Relaxed structures: amorphous P0.5Zr0.5O1.37N0.59 on 4H-SiC

The learned potential PET-MAD made the insulator by melting and quenching. DFT then relaxed each cell, the stacks only partly.

A periodic stack with two interfaces, and hydrogen caps where the channel is cut (C120H24N23O54P17Si120Zr17), relaxed in r2SCAN:
375
Lattice="9.2284 5.328 0 -9.2284 5.328 0 0 0 45.5404" pbc="T T T"
Si 4.608 2.671 0.023
Si -3.122 5.33 0.002
Si 4.619 7.96 0.037
Si -1.542 2.61 0.083
Si 3.107 5.34 0.111
Si 6.182 5.319 0.079
Si 9.216 5.322 0.064
C -1.539 4.416 0.545
C -6.148 7.046 0.539
C 1.531 9.738 0.536
C -4.614 4.408 0.64
C -3.081 7.1 0.641
C 0.007 7.05 0.573
C -1.529 9.716 0.625
C 0.016 1.764 0.662
C 1.559 4.424 0.656
C 4.645 4.435 0.666
C 3.063 7.116 0.659
C 6.153 7.08 0.682
Si 0.007 1.774 2.53
Si -4.619 4.439 2.508
Si -1.538 4.436 2.499
Si 1.538 4.439 2.526
Si 4.625 4.438 2.541
Si -6.151 7.084 2.472
Si -3.077 7.106 2.514
Si 0.004 7.092 2.493
Si 3.068 7.112 2.526
Si 6.15 7.1 2.547
Si -1.539 9.751 2.52
Si 1.542 9.762 2.481
C -1.538 0.888 3.142
C 1.538 0.888 3.142
C -6.152 3.552 3.142
C -3.076 3.552 3.142
C 0 3.552 3.142
C 3.076 3.552 3.142
C 6.152 3.552 3.142
C -4.614 6.216 3.142
C -1.538 6.216 3.142
C 1.538 6.216 3.142
C 4.614 6.216 3.142
C 0 8.88 3.142
Si -1.538 0.888 5.036
Si 1.538 0.888 5.036
Si -6.152 3.552 5.036
Si -3.076 3.552 5.036
Si 0 3.552 5.036
Si 3.076 3.552 5.036
Si 6.152 3.552 5.036
Si -4.614 6.216 5.036
Si -1.538 6.216 5.036
Si 1.538 6.216 5.036
Si 4.614 6.216 5.036
Si 0 8.88 5.036
C -3.076 1.776 5.666
C 0 1.776 5.666
C 3.076 1.776 5.666
C -7.69 4.44 5.666
C -4.614 4.44 5.666
C -1.538 4.44 5.666
C 1.538 4.44 5.666
C 4.614 4.44 5.666
C 7.69 4.44 5.666
C -3.076 7.104 5.666
C 0 7.104 5.666
C 3.076 7.104 5.666
Si -3.076 1.776 7.554
Si 0 1.776 7.554
Si 3.076 1.776 7.554
Si -7.69 4.44 7.554
Si -4.614 4.44 7.554
Si -1.538 4.44 7.554
Si 1.538 4.44 7.554
Si 4.614 4.44 7.554
Si 7.69 4.44 7.554
Si -3.076 7.104 7.554
Si 0 7.104 7.554
Si 3.076 7.104 7.554
C 0 0 8.178
C -4.614 2.664 8.178
C -1.538 2.664 8.178
C 1.538 2.664 8.178
C 4.614 2.664 8.178
C -6.152 5.328 8.178
C -3.076 5.328 8.178
C 0 5.328 8.178
C 3.076 5.328 8.178
C 6.152 5.328 8.178
C -1.538 7.992 8.178
C 1.538 7.992 8.178
Si 0 0 10.071
Si -4.614 2.664 10.071
Si -1.538 2.664 10.071
Si 1.538 2.664 10.071
Si 4.614 2.664 10.071
Si -6.152 5.328 10.071
Si -3.076 5.328 10.071
Si 0 5.328 10.071
Si 3.076 5.328 10.071
Si 6.152 5.328 10.071
Si -1.538 7.992 10.071
Si 1.538 7.992 10.071
C -3.076 1.776 10.702
C 0 1.776 10.702
C 3.076 1.776 10.702
C -7.69 4.44 10.702
C -4.614 4.44 10.702
C -1.538 4.44 10.702
C 1.538 4.44 10.702
C 4.614 4.44 10.702
C 7.69 4.44 10.702
C -3.076 7.104 10.702
C 0 7.104 10.702
C 3.076 7.104 10.702
H -3.076 1.776 11.772
H 0 1.776 11.772
H 3.076 1.776 11.772
H -7.69 4.44 11.772
H -4.614 4.44 11.772
H -1.538 4.44 11.772
H 1.538 4.44 11.772
H 4.614 4.44 11.772
H 7.69 4.44 11.772
H -3.076 7.104 11.772
H 0 7.104 11.772
H 3.076 7.104 11.772
H -3.076 1.776 15.632
H 0 1.776 15.632
H 3.076 1.776 15.632
H -7.69 4.44 15.632
H -4.614 4.44 15.632
H -1.538 4.44 15.632
H 1.538 4.44 15.632
H 4.614 4.44 15.632
H 7.69 4.44 15.632
H -3.076 7.104 15.632
H 0 7.104 15.632
H 3.076 7.104 15.632
C -3.076 1.776 16.702
C 0 1.776 16.702
C 3.076 1.776 16.702
C -7.69 4.44 16.702
C -4.614 4.44 16.702
C -1.538 4.44 16.702
C 1.538 4.44 16.702
C 4.614 4.44 16.702
C 7.69 4.44 16.702
C -3.076 7.104 16.702
C 0 7.104 16.702
C 3.076 7.104 16.702
Si 0 0 17.333
Si -4.614 2.664 17.333
Si -1.538 2.664 17.333
Si 1.538 2.664 17.333
Si 4.614 2.664 17.333
Si -6.152 5.328 17.333
Si -3.076 5.328 17.333
Si 0 5.328 17.333
Si 3.076 5.328 17.333
Si 6.152 5.328 17.333
Si -1.538 7.992 17.333
Si 1.538 7.992 17.333
C 0 0 19.227
C -4.614 2.664 19.227
C -1.538 2.664 19.227
C 1.538 2.664 19.227
C 4.614 2.664 19.227
C -6.152 5.328 19.227
C -3.076 5.328 19.227
C 0 5.328 19.227
C 3.076 5.328 19.227
C 6.152 5.328 19.227
C -1.538 7.992 19.227
C 1.538 7.992 19.227
Si -3.076 1.776 19.85
Si 0 1.776 19.85
Si 3.076 1.776 19.85
Si -7.69 4.44 19.85
Si -4.614 4.44 19.85
Si -1.538 4.44 19.85
Si 1.538 4.44 19.85
Si 4.614 4.44 19.85
Si 7.69 4.44 19.85
Si -3.076 7.104 19.85
Si 0 7.104 19.85
Si 3.076 7.104 19.85
C -3.076 1.776 21.738
C 0 1.776 21.738
C 3.076 1.776 21.738
C -7.69 4.44 21.738
C -4.614 4.44 21.738
C -1.538 4.44 21.738
C 1.538 4.44 21.738
C 4.614 4.44 21.738
C 7.69 4.44 21.738
C -3.076 7.104 21.738
C 0 7.104 21.738
C 3.076 7.104 21.738
Si -1.538 0.888 22.369
Si 1.538 0.888 22.369
Si -6.152 3.552 22.369
Si -3.076 3.552 22.369
Si 0 3.552 22.369
Si 3.076 3.552 22.369
Si 6.152 3.552 22.369
Si -4.614 6.216 22.369
Si -1.538 6.216 22.369
Si 1.538 6.216 22.369
Si 4.614 6.216 22.369
Si 0 8.88 22.369
C -1.538 0.888 24.262
C 1.538 0.888 24.262
C -6.152 3.552 24.262
C -3.076 3.552 24.262
C 0 3.552 24.262
C 3.076 3.552 24.262
C 6.152 3.552 24.262
C -4.614 6.216 24.262
C -1.538 6.216 24.262
C 1.538 6.216 24.262
C 4.614 6.216 24.262
C 0 8.88 24.262
Si -0.007 1.789 24.896
Si 3.066 1.781 24.861
Si -7.7 4.449 24.865
Si -4.619 4.437 24.898
Si -1.542 4.448 24.91
Si 1.543 4.447 24.905
Si 4.612 4.44 24.887
Si 7.694 4.441 24.874
Si -3.07 7.091 24.908
Si 0.011 7.109 24.926
Si 3.07 7.112 24.884
Si 6.159 7.088 24.906
C 3.045 1.801 26.714
C -7.729 4.502 26.72
C -1.52 9.767 26.748
C -0.029 1.83 26.783
C -4.65 4.436 26.806
C 4.604 4.438 26.782
C -1.553 4.471 26.788
C 1.559 4.481 26.803
C -3.068 7.091 26.819
C 3.06 7.139 26.765
C 6.158 7.056 26.816
C 0.037 7.138 26.86
Si -0.021 0.065 27.348
Si -6.211 5.383 27.309
Si -4.649 7.969 27.345
Si 1.53 2.699 27.414
Si 6.172 5.226 27.418
Si 3.099 5.386 27.372
Si -1.518 8.003 27.385
Si 4.607 7.956 27.372
Si -1.571 2.707 27.453
Si -3.106 5.298 27.496
Si 0.002 5.346 27.453
Si 1.579 8.114 27.476
O -4.736 7.776 28.929
O -0.09 0.21 28.992
O 1.448 2.737 29.021
O 6.226 4.769 29.049
O -6.417 5.583 28.979
O 3.32 5.654 29.028
O -1.495 8.127 29.039
O 0.017 5.244 29.066
N 4.788 7.803 29.142
N 1.845 8.517 29.094
N -1.745 2.891 29.169
N -3.342 5.034 29.241
P -3.122 3.464 29.751
P -6.859 4.364 29.941
P 3.99 6.636 30.038
P -2.264 9.076 30.052
Zr 0.213 3.685 30.312
Zr -4.504 6.589 30.471
P -0.233 0.248 30.562
N -5.603 4.558 30.922
O -3.14 8.151 30.874
O -7.997 4.912 30.974
O 4.854 5.888 31.046
O 2.915 7.222 30.981
N -1.318 9.86 31.021
N -0.311 1.667 31.207
N -3.293 3.246 31.378
O 1.972 4.395 31.45
O 3.43 2.343 31.661
P -4.509 4.177 32.043
O -0.666 4.141 32.08
O -3.92 5.56 32.338
P 2.668 3.434 32.384
Zr -1.507 2.599 32.729
Zr 3.579 6.435 32.77
O 3.677 4.329 33.234
N -5.239 3.391 33.261
N 1.663 2.727 33.434
Zr 1.851 9.116 33.8
N 1.887 6.993 33.886
O -1.119 1.009 34.249
O 4.928 6.33 34.276
O -2.464 3.368 34.371
O -0.088 9.401 34.433
P 2.491 1.91 34.471
N -6.981 5.71 34.704
P 8.101 5.045 35.005
O 6.728 4.359 35.075
Zr -4.132 3.093 35.166
Zr 4.667 4.469 35.214
N 3.553 2.504 35.466
P 1.898 6.955 35.515
O 2.497 8.479 35.715
N 2.983 5.915 36.148
N 0.448 6.813 36.068
N -4.258 4.88 36.382
O 8.502 5.333 36.554
Zr -6.022 5.768 36.647
O 5.052 7.314 36.908
O 4.85 4.835 37.196
O -1.79 7.598 37.198
P 4.076 6.199 37.336
P -0.438 6.795 37.343
Zr -3.054 5.97 37.587
O -1.037 5.399 37.684
P 0.083 0.443 37.868
N -7.664 5.119 37.888
O -0.089 1.954 38.058
O -4.998 6.921 38.089
O 0.346 7.374 38.564
N 3.524 6.513 38.799
N 8.677 5.171 39.247
O -3.309 5.458 39.497
Zr 1.062 8.987 39.517
O 5.836 5.614 39.662
Zr 3.43 2.336 39.805
O -1.795 3.622 40.032
P 4.334 5.869 39.998
O 1.565 2.045 40.235
O 3.794 4.309 40.176
Zr -0.394 2.129 40.256
Zr 7.277 4.554 40.684
P -2.631 4.725 40.66
O 2.373 8.913 40.954
O -0.403 8.456 41.057
O -4.951 6.868 41.325
O -3.753 4.146 41.537
O -1.887 5.832 41.483
N 4.156 6.473 41.476
N -1.41 0.874 41.776
O 5.859 3.649 41.764
O -0.18 3.393 41.933
O 1.891 4.649 42.017
Zr -5.456 3.44 42.427
Zr 3.973 4.662 42.438
Zr -0.056 7.168 42.614
Zr -3.44 7.024 42.661
P 0.894 3.871 42.893
P -1.517 0.898 43.333
N -1.512 7.737 43.742
N 1.501 2.815 43.838
O -6.059 4.902 43.778
O 0.162 5.146 43.78
O 1.464 7.832 43.795
O 4.658 2.853 43.926
O -3.293 5.505 43.945
O 6.423 5.477 43.91
O 8.946 5.475 43.942
O -1.573 2.322 43.957
O 4.633 7.88 43.969
O 3.282 5.417 44.063
Si -6.124 5.232 45.389
Si 1.555 2.659 45.497
Si 0.041 5.261 45.523
Si -1.542 7.924 45.473
Si 1.536 7.944 45.466

A periodic stack with two interfaces, and hydrogen caps where the channel is cut (C120H24N23O54P17Si120Zr17), relaxed in r2SCAN:
375
Lattice="9.2284 5.328 0 -9.2284 5.328 0 0 0 43.9968" pbc="T T T"
Si 6.234 5.3 0.021
Si 1.508 2.616 0.1
Si -6.175 5.309 0.061
Si -4.678 7.937 0.08
Si 1.507 7.937 0.068
C -4.635 4.382 0.538
C 4.628 4.436 0.548
C -0.065 1.752 0.595
C -1.569 4.431 0.556
C 1.529 4.395 0.636
C -0.057 7.086 0.623
C 3.052 7.064 0.645
C 6.159 7.079 0.587
C -1.513 9.728 0.632
C 1.537 9.719 0.649
C -6.197 7.066 0.727
C -3.119 7.08 0.674
Si -3.07 1.773 2.494
Si -0.022 1.772 2.501
Si -4.619 4.426 2.481
Si -1.542 4.438 2.479
Si 1.538 4.433 2.514
Si 4.617 4.445 2.494
Si -3.079 7.097 2.527
Si -0.016 7.101 2.505
Si 3.074 7.098 2.514
Si -1.528 9.76 2.517
Si 1.538 9.756 2.528
Si -6.158 7.096 2.563
C -1.538 0.888 3.142
C 1.538 0.888 3.142
C -6.152 3.552 3.142
C -3.076 3.552 3.142
C 0 3.552 3.142
C 3.076 3.552 3.142
C 6.152 3.552 3.142
C -4.614 6.216 3.142
C -1.538 6.216 3.142
C 1.538 6.216 3.142
C 4.614 6.216 3.142
C 0 8.88 3.142
Si -1.538 0.888 5.036
Si 1.538 0.888 5.036
Si -6.152 3.552 5.036
Si -3.076 3.552 5.036
Si 0 3.552 5.036
Si 3.076 3.552 5.036
Si 6.152 3.552 5.036
Si -4.614 6.216 5.036
Si -1.538 6.216 5.036
Si 1.538 6.216 5.036
Si 4.614 6.216 5.036
Si 0 8.88 5.036
C -3.076 1.776 5.666
C 0 1.776 5.666
C 3.076 1.776 5.666
C -7.69 4.44 5.666
C -4.614 4.44 5.666
C -1.538 4.44 5.666
C 1.538 4.44 5.666
C 4.614 4.44 5.666
C 7.69 4.44 5.666
C -3.076 7.104 5.666
C 0 7.104 5.666
C 3.076 7.104 5.666
Si -3.076 1.776 7.554
Si 0 1.776 7.554
Si 3.076 1.776 7.554
Si -7.69 4.44 7.554
Si -4.614 4.44 7.554
Si -1.538 4.44 7.554
Si 1.538 4.44 7.554
Si 4.614 4.44 7.554
Si 7.69 4.44 7.554
Si -3.076 7.104 7.554
Si 0 7.104 7.554
Si 3.076 7.104 7.554
C 0 0 8.178
C -4.614 2.664 8.178
C -1.538 2.664 8.178
C 1.538 2.664 8.178
C 4.614 2.664 8.178
C -6.152 5.328 8.178
C -3.076 5.328 8.178
C 0 5.328 8.178
C 3.076 5.328 8.178
C 6.152 5.328 8.178
C -1.538 7.992 8.178
C 1.538 7.992 8.178
Si 0 0 10.071
Si -4.614 2.664 10.071
Si -1.538 2.664 10.071
Si 1.538 2.664 10.071
Si 4.614 2.664 10.071
Si -6.152 5.328 10.071
Si -3.076 5.328 10.071
Si 0 5.328 10.071
Si 3.076 5.328 10.071
Si 6.152 5.328 10.071
Si -1.538 7.992 10.071
Si 1.538 7.992 10.071
C -3.076 1.776 10.702
C 0 1.776 10.702
C 3.076 1.776 10.702
C -7.69 4.44 10.702
C -4.614 4.44 10.702
C -1.538 4.44 10.702
C 1.538 4.44 10.702
C 4.614 4.44 10.702
C 7.69 4.44 10.702
C -3.076 7.104 10.702
C 0 7.104 10.702
C 3.076 7.104 10.702
H -3.076 1.776 11.772
H 0 1.776 11.772
H 3.076 1.776 11.772
H -7.69 4.44 11.772
H -4.614 4.44 11.772
H -1.538 4.44 11.772
H 1.538 4.44 11.772
H 4.614 4.44 11.772
H 7.69 4.44 11.772
H -3.076 7.104 11.772
H 0 7.104 11.772
H 3.076 7.104 11.772
H -3.076 1.776 15.632
H 0 1.776 15.632
H 3.076 1.776 15.632
H -7.69 4.44 15.632
H -4.614 4.44 15.632
H -1.538 4.44 15.632
H 1.538 4.44 15.632
H 4.614 4.44 15.632
H 7.69 4.44 15.632
H -3.076 7.104 15.632
H 0 7.104 15.632
H 3.076 7.104 15.632
C -3.076 1.776 16.702
C 0 1.776 16.702
C 3.076 1.776 16.702
C -7.69 4.44 16.702
C -4.614 4.44 16.702
C -1.538 4.44 16.702
C 1.538 4.44 16.702
C 4.614 4.44 16.702
C 7.69 4.44 16.702
C -3.076 7.104 16.702
C 0 7.104 16.702
C 3.076 7.104 16.702
Si 0 0 17.333
Si -4.614 2.664 17.333
Si -1.538 2.664 17.333
Si 1.538 2.664 17.333
Si 4.614 2.664 17.333
Si -6.152 5.328 17.333
Si -3.076 5.328 17.333
Si 0 5.328 17.333
Si 3.076 5.328 17.333
Si 6.152 5.328 17.333
Si -1.538 7.992 17.333
Si 1.538 7.992 17.333
C 0 0 19.227
C -4.614 2.664 19.227
C -1.538 2.664 19.227
C 1.538 2.664 19.227
C 4.614 2.664 19.227
C -6.152 5.328 19.227
C -3.076 5.328 19.227
C 0 5.328 19.227
C 3.076 5.328 19.227
C 6.152 5.328 19.227
C -1.538 7.992 19.227
C 1.538 7.992 19.227
Si -3.076 1.776 19.85
Si 0 1.776 19.85
Si 3.076 1.776 19.85
Si -7.69 4.44 19.85
Si -4.614 4.44 19.85
Si -1.538 4.44 19.85
Si 1.538 4.44 19.85
Si 4.614 4.44 19.85
Si 7.69 4.44 19.85
Si -3.076 7.104 19.85
Si 0 7.104 19.85
Si 3.076 7.104 19.85
C -3.076 1.776 21.738
C 0 1.776 21.738
C 3.076 1.776 21.738
C -7.69 4.44 21.738
C -4.614 4.44 21.738
C -1.538 4.44 21.738
C 1.538 4.44 21.738
C 4.614 4.44 21.738
C 7.69 4.44 21.738
C -3.076 7.104 21.738
C 0 7.104 21.738
C 3.076 7.104 21.738
Si -1.538 0.888 22.369
Si 1.538 0.888 22.369
Si -6.152 3.552 22.369
Si -3.076 3.552 22.369
Si 0 3.552 22.369
Si 3.076 3.552 22.369
Si 6.152 3.552 22.369
Si -4.614 6.216 22.369
Si -1.538 6.216 22.369
Si 1.538 6.216 22.369
Si 4.614 6.216 22.369
Si 0 8.88 22.369
C -1.538 0.888 24.262
C 1.538 0.888 24.262
C -6.152 3.552 24.262
C -3.076 3.552 24.262
C 0 3.552 24.262
C 3.076 3.552 24.262
C 6.152 3.552 24.262
C -4.614 6.216 24.262
C -1.538 6.216 24.262
C 1.538 6.216 24.262
C 4.614 6.216 24.262
C 0 8.88 24.262
Si -3.077 7.105 24.838
Si -3.077 1.782 24.888
Si 0.01 1.779 24.865
Si 3.076 1.776 24.91
Si -7.687 4.448 24.927
Si -4.613 4.442 24.895
Si -1.539 4.445 24.881
Si 1.548 4.446 24.909
Si 4.614 4.449 24.885
Si 7.699 4.448 24.9
Si 0.006 7.103 24.872
Si 3.087 7.106 24.928
C 0.035 1.814 26.723
C -3.057 7.127 26.679
C 0.018 7.119 26.744
C -3.048 1.807 26.763
C 3.092 1.797 26.818
C -4.593 4.47 26.778
C -1.53 4.47 26.794
C 1.568 4.475 26.824
C 4.635 4.477 26.753
C 7.727 4.471 26.842
C 3.114 7.135 26.848
C -7.675 4.474 26.876
Si -1.508 2.682 27.314
Si 4.649 2.707 27.348
Si -3.075 5.375 27.321
Si -1.523 7.99 27.291
Si 0.026 0.088 27.438
Si 1.564 2.698 27.426
Si 0.014 5.357 27.405
Si 6.162 5.369 27.399
Si 1.546 7.996 27.424
Si -4.548 2.72 27.502
Si -6.099 5.347 27.5
Si 3.13 5.348 27.47
O -1.259 2.652 28.97
O -0.04 5.428 29.046
O 6.122 5.489 29.011
O -3.116 5.657 29.032
O -1.691 7.74 28.959
O 1.371 7.85 29.038
N -4.371 7.999 29.032
O -0.004 0.496 29.108
O -5.938 5.263 29.114
O 3.251 5.262 29.126
N 1.397 2.686 29.19
N -4.367 2.785 29.194
P -3.102 7.212 29.515
P 0.007 1.994 29.644
Zr 4.969 6.345 30.331
Zr 0.603 6.673 30.392
Zr -4.77 4.38 30.524
Zr 2.832 3.663 30.668
O -0.254 2.179 31.126
N -2.935 7.228 31.078
O 3.227 7.9 31.201
O 1.819 5.43 31.34
O 7.719 4.56 31.414
O 0.987 9.189 31.426
N 4.8 4.458 31.497
N -5.346 7.385 31.603
O -3.082 4.335 31.825
O 6.297 6.877 31.783
P -4.026 8.255 31.793
O -0.59 7.542 31.998
P -0.442 9.09 32.098
O -0.683 5.05 32.204
N -6.001 4.748 32.283
P 2.432 8.723 32.275
Zr -1.658 3.033 32.484
O 2.077 3.274 32.645
Zr -2.167 6.256 33.006
O 1.019 0.837 33.196
O -3.29 8.317 33.172
Zr 1.11 4.828 33.276
Zr 6.399 5.232 33.311
Zr -6.245 6.573 33.257
O 1.923 7.928 33.409
N -0.584 9.547 33.64
O -4.225 6.065 33.945
N -1.358 1.318 34.075
O 5.117 6.743 34.104
P -0.057 0.363 34.156
O -0.155 3.586 34.187
O -2.429 4.573 34.558
O -1.181 7.024 34.615
O 1.981 5.696 34.851
P -3.849 5.086 35.148
N -4.775 3.794 35.174
O 6.641 4.184 35.214
O 4.032 4.378 35.379
O -6.638 6.784 35.369
P 4.921 7.614 35.366
N -8.682 5.198 35.618
Zr -0.822 8.635 35.695
Zr -1.156 3.058 35.879
P 3.036 5.427 35.917
O -3.02 2.208 36.209
O 3.787 6.83 36.164
P 1.532 0.99 36.413
N -3.682 6.106 36.39
Zr -3.896 8.304 36.36
N 0.499 2.169 36.872
O -1.553 4.313 37.346
N 2.328 5.045 37.254
N -2.12 8.592 37.409
N -7.01 5.933 37.836
O 4.262 3.487 37.958
O -4.859 4.208 37.986
Zr -3.048 5.144 38.284
P 3.203 4.524 38.459
O -0.007 7.882 38.528
P -5.959 4.985 38.763
P -1.487 8.216 38.821
Zr 0.998 2.284 38.914
O 3.876 5.663 39.217
O 2.278 3.721 39.406
O -2.322 6.947 39.354
O -4.967 6.015 39.526
N -6.78 4.016 39.676
O -0.643 2.648 39.959
O -2.6 4.136 40.117
N -1.231 9.294 40.067
O 1.437 6.513 40.325
O 6.327 7.001 40.259
O 1.616 1.06 40.384
Zr 0.89 8.554 40.428
P -2.009 2.837 40.661
N 5.465 3.873 40.658
Zr 4.735 5.892 41.026
Zr -3.839 6.97 41.102
P -2.336 9.295 41.328
P 1.477 6.037 41.77
P -7.736 6.179 41.87
O -1.712 2.823 42.205
N 2.906 5.42 42.222
N -8.949 5.248 42.259
O 6.569 5.314 42.318
N 0.18 5.373 42.294
O -3.248 5.544 42.344
O 4.642 7.55 42.329
N -1.929 8.083 42.271
O 1.482 2.314 42.45
O -6.387 5.509 42.389
O 1.493 7.717 42.389
O -4.918 7.761 42.494
Si -1.586 2.679 43.898
Si 4.587 7.887 43.907
Si -3.119 5.342 43.952
Si -0.01 5.304 43.959
Si 3.043 5.298 43.962
Si -1.623 7.962 43.964
Si 0.015 10.598 43.975
